Relaxed structures: amorphous Mg64Si36 oxynitride with 30% N

A learned potential made each cell by melting and quenching, and set its density. DFT then relaxed only the atoms.

A cell of the glass (Mg24N14O31Si14), relaxed in r2SCAN:
83
Lattice="9.9088 0 0 0 9.9088 0 0 0 9.9088" pbc="T T T"
N 1.565 5.59 0.272
O 7.415 3.632 0.449
O 8.977 6.439 0.488
Mg 9.576 0.073 0.564
Mg 7.549 7.773 0.799
Si 7.973 2.162 0.959
N 9.71 2.158 0.963
O 6.313 6.3 1.317
O 4.196 7.881 1.368
O 2.003 3.362 1.544
Mg 7.838 5.096 1.644
Si 2.113 5.082 1.8
Mg 4.077 2.801 1.949
N 3.812 5.184 1.853
Si 4.86 6.526 2.039
O 9.005 8.712 2.099
Si 0.936 2.21 2.167
Mg 3.338 9.424 2.356
O 1.612 0.775 2.523
N 7.389 1.802 2.457
N 4.598 0.974 2.779
Mg 0.587 7.475 2.832
O 1.167 5.629 3.006
Si 6.204 0.928 3.261
O 7.975 4.711 3.549
O 0.461 2.946 3.581
O 5.167 6.639 3.647
Si 8.389 8.887 3.657
N 6.769 9.22 3.664
O 2.124 8.314 3.841
Mg 8.136 2.745 4.037
N 3.304 3.324 4.08
Mg 3.898 5.216 4.342
O 9.038 7.428 4.331
Mg 9.664 5.104 4.425
Mg 1.119 0.126 4.535
O 9.135 0.154 4.489
Mg 3.866 1.427 4.683
Si 1.793 3.133 4.681
Mg 5.46 8.265 4.75
O 6.297 1.79 4.793
Mg 6.951 5.786 4.971
Si 2.727 8.119 5.444
O 1.691 1.698 5.479
N 3.897 9.356 5.493
O 1.132 4.276 5.651
O 5.301 4.891 5.784
Mg 7.732 0.624 5.942
N 3.283 6.577 5.949
O 8.721 2.433 6.011
Mg 5.502 3.01 6.164
O 8.406 5.092 6.176
O 1.378 8.65 6.271
N 6.153 7.28 6.415
Mg 9.584 7.53 6.425
Si 4.853 6.191 6.785
Si 4.466 0.073 7.006
N 4.118 1.763 7.024
Si 8.35 3.693 7.021
Mg 0.829 2.424 7.088
Mg 1.945 5.379 7.083
O 8.389 8.824 7.06
N 6.145 0.083 7.22
Si 6.856 8.459 7.486
O 6.848 3.326 7.615
O 0.521 6.51 7.921
O 9.5 3.563 8.13
O 2.336 3.707 8.144
O 3.772 9.085 8.23
Mg 1.828 9.26 8.215
Si 3.283 2.308 8.41
N 4.671 5.821 8.417
O 1.881 1.33 8.566
Mg 6.134 1.528 8.736
Mg 6.015 4.336 9.141
O 6.653 8.078 9.057
Mg 4.722 7.703 9.319
Mg 3.442 4.757 9.535
Si 0.452 6.737 9.547
N 4.428 2.783 9.612
Mg 0.736 3.589 9.636
O 0.757 8.401 9.71
O 7.712 0.946 9.787

A cell of the glass (Mg23N12O31Si13), relaxed in r2SCAN:
79
Lattice="9.7418 0 0 0 9.7418 0 0 0 9.7418" pbc="T T T"
Mg 6.723 3.045 0.003
Mg 2.995 1.572 0.294
Si 7.727 9.132 0.251
Mg 9.661 1.583 0.687
Mg 6.903 6.037 0.882
Mg 0.072 6.411 0.86
O 8.015 7.674 1.03
Mg 3.696 4.625 1.139
O 8.524 4.983 1.295
Mg 2.966 7.535 1.436
O 1.44 0.425 1.489
O 7.817 0.39 1.538
N 1.87 5.814 1.638
N 3.004 2.913 1.841
O 6.994 3.003 1.962
O 5.434 5.312 1.955
O 4.849 7.693 2.306
O 4.637 0.819 2.371
O 9.572 2.841 2.503
Si 8.258 3.877 2.502
Mg 1.481 3.979 2.574
Mg 6.511 1.295 2.76
Si 3.734 2.024 3.018
Mg 7.985 8.577 3
Si 1.531 0.008 3.06
O 2.361 8.34 3.146
Si 5.359 6.403 3.178
Mg 1.769 6.45 3.638
O 6.972 6.809 3.675
Mg 4.405 9.04 3.661
O 2.584 1.059 3.919
N 0.061 9.676 3.922
O 4.654 2.778 4.139
N 8.083 4.448 4.098
O 6.431 9.424 4.108
O 1.713 4.572 4.448
Mg 9.474 2.074 4.498
N 4.38 6.021 4.493
O 7.518 1.787 4.802
Si 8.072 6.019 4.764
N 9.568 6.995 4.823
Mg 6.381 3.399 4.998
Mg 3.537 4.097 5.209
Si 9.721 8.713 5.364
Si 7.04 0.352 5.474
O 3.935 8.528 5.539
Si 3.99 6.94 5.861
Mg 0.901 5.454 5.982
N 8.297 9.242 6.232
Mg 2.936 0.394 6.29
O 0.372 2.12 6.387
N 7.618 5.916 6.435
O 2.64 6.296 6.536
O 1.177 8.973 6.495
O 5.965 0.801 6.626
N 5.392 4.068 6.7
N 3.044 2.674 6.843
Si 6.199 5.434 7.241
O 5.122 6.763 7.165
Si 1.463 2.753 7.446
Mg 8.18 7.623 7.541
Mg 8.947 1.134 7.654
O 0.927 4.325 7.671
Si 4.314 3.331 7.839
O 3.897 0.03 8.06
Si 5.412 0.664 8.192
Mg 8.815 4.605 8.412
Mg 1.131 8.423 8.44
Mg 2.222 5.763 8.514
O 0.01 6.677 8.59
Mg 4.531 8.017 8.588
O 1.356 1.87 8.847
O 6.77 5.247 8.818
N 5.094 2.181 8.904
O 8.433 2.637 8.937
O 3.709 4.488 8.886
N 6.345 9.136 8.993
O 9.096 9.44 9.083
O 2.767 7.586 9.243

A cell of the glass (Mg24N14O31Si14), relaxed in r2SCAN:
83
Lattice="9.9088 0 0 0 9.9088 0 0 0 9.9088" pbc="T T T"
N 8.615 8.89 0.006
Mg 5.699 4.587 0.181
O 2.173 7.921 0.158
O 3.916 5.658 0.321
Mg 0.262 7.378 0.346
Si 7.605 7.576 0.299
Si 6.875 2.223 0.393
N 5.207 2.516 0.469
N 7.645 3.752 0.511
Mg 4.254 8.401 0.478
Mg 9.315 0.645 1.079
O 2.742 2.001 1.178
Mg 1.418 3.567 1.207
O 7.485 1.365 1.674
Si 4.134 5.761 1.945
O 0.756 6.126 1.916
O 7.504 7.467 1.93
O 0.14 2.324 2.062
Mg 4.284 2.645 2.346
N 5.755 5.308 2.276
Mg 1.951 7.7 2.276
N 3.957 7.448 2.402
O 0.619 9.305 2.376
Mg 8.361 3.251 2.585
N 3.221 4.5 2.708
Mg 1.505 1.271 2.912
Si 7.056 6.214 2.884
Mg 7.006 0.672 3.418
N 8.408 5.354 3.42
Si 0.126 5.886 3.453
O 5.381 9.546 3.587
Si 4.844 8.061 3.719
O 5.526 2.683 3.824
Si 0.145 8.905 3.949
O 6.194 7.103 4.134
O 2.536 2.374 4.207
Si 2.459 4.019 4.168
Mg 5.091 4.68 4.194
N 0.684 7.345 4.276
O 8.456 9.207 4.29
N 0.926 4.686 4.423
N 8.021 2.217 4.615
O 0.904 0.24 4.723
O 3.827 7.872 5.055
Si 6.502 2.722 5.157
O 3.427 4.595 5.419
Mg 9.285 3.712 5.458
Mg 9.163 0.906 5.601
Mg 2.008 6.231 5.639
Mg 7.293 8.163 5.562
N 6.394 4.348 5.66
Mg 2.113 1.381 5.939
O 5.756 1.93 6.392
Si 4.037 8.598 6.528
O 0.454 2.368 6.597
O 5.664 8.848 6.691
O 7.477 6.65 6.818
O 2.973 9.755 6.787
Si 7.077 5.015 7.01
Mg 4.625 3.552 7.061
O 8.321 9.76 7.113
O 1.455 5.679 7.465
Mg 6.428 0.577 7.564
N 8.499 4.311 7.624
Mg 9.479 6.423 7.58
O 3.822 7.427 7.646
Mg 1.528 3.727 7.821
Mg 5.765 7.09 7.918
O 0.402 8.215 7.921
O 5.813 5.076 8.11
Mg 9.162 2.295 8.228
N 3.204 2.739 8.3
Si 9.261 9.353 8.43
Mg 2.106 9.462 8.65
Mg 2.699 6.385 8.839
O 0.317 0.706 8.929
O 7.413 1.534 8.926
Si 8.687 4.593 9.401
O 3.854 0.228 9.485
O 0.317 3.894 9.474
N 8.58 6.281 9.556
Si 3.737 1.886 9.678
O 6.065 7.759 9.678

A cell of the glass (Mg23N12O29Si12), relaxed in r2SCAN:
76
Lattice="9.5959 0 0 0 9.5959 0 0 0 9.5959" pbc="T T T"
Si 0.65 2.075 0.424
O 5.273 0.619 0.524
O 4.667 7.313 0.531
Si 3.2 8.023 0.458
N 4.42 4.133 0.623
O 6.716 5.626 0.57
O 7.563 8.246 0.673
O 2.175 6.705 0.805
O 9.385 3.463 1.01
Si 6.104 4.131 0.967
Si 8.646 9.412 1.161
N 1.573 1.653 1.737
Mg 3.17 2.914 1.688
N 0.494 8.62 1.757
N 3.189 9.064 1.8
Mg 6.162 7.204 1.868
Si 4.69 0.339 2.028
Mg 3.541 5.61 2.1
Si 1.024 7.034 2.097
N 9.313 5.982 2.239
Mg 8.109 2.437 2.311
Si 1.696 0.125 2.396
O 6.531 3.513 2.396
O 7.983 0.546 2.457
Si 0.334 4.344 2.49
N 2.046 4.322 2.661
O 4.339 1.744 2.767
O 5.57 8.883 2.912
O 5.224 5.982 3.05
O 2.062 7.003 3.349
N 9.251 3.328 3.665
Mg 1.544 2.466 3.933
Mg 5.528 2.843 3.93
N 1.785 0.27 4.096
Mg 7.141 9.417 4.12
Mg 8.666 6.799 4.299
Mg 3.349 8.304 4.283
Mg 1.96 5.355 4.656
Si 5.373 5.98 4.68
O 8.956 8.72 4.914
O 6.133 1.315 4.969
N 6.701 7.027 5.121
O 5.445 4.398 5.196
O 3.872 6.475 5.156
Mg 8.612 3.984 5.393
O 0.089 5.62 5.425
Si 0.86 9.199 5.359
O 2.225 3.504 5.549
O 4.189 9.156 5.934
O 1.636 7.944 6.136
Si 5.358 0.725 6.306
Mg 3.923 3.809 6.501
O 0.86 0.745 6.593
Si 6.819 7.696 6.737
Mg 1.078 2.715 6.895
Mg 3.576 7.281 6.941
O 8.729 2.915 7.011
Mg 0.29 6.633 7.035
N 6.664 9.436 7.098
Mg 2.855 0.415 7.242
N 4.424 1.868 7.186
Mg 8.467 0.931 7.504
O 5.548 7.123 7.636
O 8.148 7.281 7.591
O 3.331 5.388 7.738
O 0.159 5.445 8.629
O 2.99 8.548 8.557
Mg 8.537 3.841 8.716
O 1.526 2.82 8.826
Mg 4.935 5.733 8.883
Mg 5.143 2.248 8.998
Mg 5.965 8.723 9.004
Mg 1.987 4.874 9.064
O 6.797 3.216 9.366
N 9.067 0.948 9.528
Mg 8.404 6.552 9.584

A cell of the glass (Mg24N14O31Si14), relaxed in r2SCAN:
83
Lattice="9.9088 0 0 0 9.9088 0 0 0 9.9088" pbc="T T T"
Si 4.394 4.035 0.177
Si 8.364 6.852 0.331
O 3.684 2.539 0.358
Mg 9.627 3.923 0.37
Mg 7.327 9.526 0.388
Si 0.642 0.704 0.545
O 0.869 2.364 0.554
O 5.186 9.02 0.77
O 6.619 1.375 1.004
O 9.034 0.393 1.175
Mg 4.712 1.07 1.154
O 6.946 6.62 1.184
Mg 3.135 8.589 1.273
Mg 6.642 4.674 1.533
N 1.758 0.099 1.642
N 9.482 7.062 1.61
Mg 1.479 6.263 1.692
N 4.541 4.609 1.802
O 8.36 3.654 1.869
Mg 1.925 2.183 2.207
Mg 8.055 1.735 2.382
Mg 9.863 8.914 2.375
Mg 5.686 8.854 2.674
O 1.867 4.529 2.794
O 2.943 7.385 2.863
O 4.371 0.351 3.007
Si 3.536 4.324 3.115
Mg 7.656 6.888 3.066
O 7.56 8.854 3.261
Mg 9.542 4.098 3.381
O 0.355 2.249 3.489
O 3.469 2.678 3.539
O 5.552 7.244 3.689
Si 4.021 6.875 4.024
O 7.941 5.327 4.2
Si 3.791 1.202 4.261
N 9.809 9.575 4.343
O 7.587 1.242 4.427
N 3.778 5.251 4.551
O 2.221 0.755 4.685
Si 0.565 1.17 4.671
Mg 1.874 8.635 4.679
Si 8.116 9.588 4.653
O 0.97 6.904 4.827
Mg 1.796 5.148 5.089
O 0.084 4.349 5.302
O 3.678 7.787 5.372
N 4.771 0.995 5.577
Si 8.547 5.021 5.669
Mg 6.608 1.945 6.044
O 0.033 1.688 6.146
Mg 5.362 8.653 6.061
N 7.554 8.955 6.185
Si 0.655 7.087 6.405
N 7.821 3.774 6.654
Mg 4.125 5.929 6.705
N 8.892 6.456 6.689
O 0.907 8.627 6.814
Si 4.309 1.022 7.234
Si 9.092 2.671 7.181
N 1.774 6.034 7.218
Si 7.56 7.578 7.293
N 6.004 6.803 7.378
O 2.816 1.4 7.657
O 4.426 9.347 7.723
Mg 9.246 9.712 7.654
O 5.526 1.911 7.805
O 8.233 1.557 8.03
Mg 0.053 5.316 8.142
O 0.247 3.405 8.157
Mg 6.791 5.026 8.173
Mg 2.296 9.196 8.198
N 3.653 4.772 8.716
Mg 2.162 2.799 8.837
O 0.719 0.198 8.946
Si 2.459 6.001 8.874
N 8.07 8.086 8.929
Mg 4.946 7.887 9.04
Mg 6.759 2.223 9.19
O 8.454 5.388 9.391
N 2.917 7.515 9.444
O 6.031 3.975 9.661
O 1.25 5.296 9.824

A cell of the glass (Mg23N12O29Si12), relaxed in r2SCAN:
76
Lattice="9.5959 0 0 0 9.5959 0 0 0 9.5959" pbc="T T T"
Mg 2.254 7.804 0.135
O 5.849 2.218 0.189
Si 5.188 6.136 0.293
O 8.194 0.75 0.377
O 2.967 2.52 0.387
O 4.472 4.714 0.803
Mg 8.445 5.035 0.769
O 0.479 3.856 0.918
O 9.482 7.474 1.031
O 1.222 0.769 1.335
Mg 9.027 2.284 1.48
Mg 5.166 8.912 1.578
Mg 2.398 3.983 1.748
O 5.465 6.922 1.719
O 3.284 8.421 1.732
Mg 9.118 9.284 1.899
Mg 5.504 3.253 1.979
O 7.532 3.569 2.016
Si 0.389 6.735 2.497
O 6.901 9.02 2.592
N 1.881 5.896 2.707
Mg 3.734 6.779 2.664
N 8.505 5.932 2.857
Mg 2.21 9.469 2.864
O 3.887 2.696 3.103
O 8.693 1.139 3.311
Mg 6.703 7.048 3.292
O 0.598 8.232 3.306
Si 7.746 4.487 3.379
O 6.242 4.963 3.796
Si 7.234 0.447 3.867
N 3.475 0.207 4.406
N 6.051 1.539 4.354
Si 4.322 1.714 4.366
O 4.9 7.332 4.355
O 8.454 3.62 4.565
Mg 1.933 6.227 4.766
Mg 0.08 2.053 4.863
O 7.685 8.937 5.009
Mg 0.021 8.447 5.188
Si 4.097 8.46 5.301
Mg 5.339 5.516 5.404
O 1.33 3.448 5.65
O 3.418 5.112 5.563
N 0.284 6.563 5.848
O 2.768 7.68 5.842
Mg 9.338 4.684 5.855
O 0.586 0.547 6.011
N 3.91 2.365 5.97
Si 2.877 3.675 6.177
Mg 6.041 2.197 6.388
Mg 2.547 0.627 6.564
O 6.683 6.312 6.578
Mg 6.863 8.299 6.665
N 4.929 8.936 6.705
O 6.039 3.979 7.388
Mg 2.934 6.261 7.377
Si 9.578 6.64 7.49
O 7.279 1.234 7.623
Mg 9.191 0.559 7.764
O 2.769 4.147 7.768
Si 7.058 5.235 7.773
O 8.638 8.038 7.832
N 8.806 5.032 7.862
Si 4.482 8.707 8.346
O 1.318 6.665 8.42
O 0.95 1.772 8.496
Mg 0.953 3.774 8.619
N 2.956 9.592 8.654
N 4.146 7.035 8.847
Mg 4.401 3.365 8.866
Si 6.744 1.007 9.181
N 6.785 5.886 9.335
N 5.921 9.106 9.276
Si 2.107 1.219 9.546
Mg 7.64 7.803 9.563
